Relaxed crystal structures

Cd3Te2S (P3m1), relaxed in HSE06:
{"group": "P3m1", "cell": {"a": 4.482, "c": 11}, "sites": [["Cd", "1a", 0, 0, 0], ["Cd", "1b", "1/3", "2/3", 0.3543], ["Cd", "1c", "2/3", "1/3", 0.6462], ["Te", "1a", 0, 0, 0.7435], ["Te", "1b", "1/3", "2/3", 0.0966], ["S", "1c", "2/3", "1/3", 0.4149]]}

Cd3Te2S (Cc), relaxed in HSE06:
{"group": "Cc", "cell": {"a": 7.752, "b": 13.436, "c": 7.735, "beta": 109.29}, "sites": [["Te", "4a", 0.0023, 0.0856, -0.0001], ["Te", "4a", 0, 0.2543, 0.5], ["S", "4a", 0.0007, 0.4221, -0.0015], ["Cd", "4a", 0.3908, 0.0715, 0.1438], ["Cd", "4a", 0.3837, 0.2343, 0.6142], ["Cd", "4a", 0.3513, 0.4168, 0.1133]]}

Cd2SiS4 (I-42m), relaxed in HSE06:
{"group": "I-42m", "cell": {"a": 5.986, "c": 9.764}, "sites": [["Cd", "4d", 0, 0.5, 0.25], ["Si", "2a", 0, 0, 0], ["S", "8i", 0.2184, 0.2184, 0.1076]]}

Cd2SiS4 (I-4), relaxed in HSE06:
{"group": "I-4", "cell": {"a": 5.446, "c": 11.117}, "sites": [["Si", "2a", 0, 0, 0], ["Cd", "2b", 0, 0, 0.5], ["Cd", "2c", 0, 0.5, 0.25], ["S", "8g", 0.2361, 0.1968, 0.1194]]}
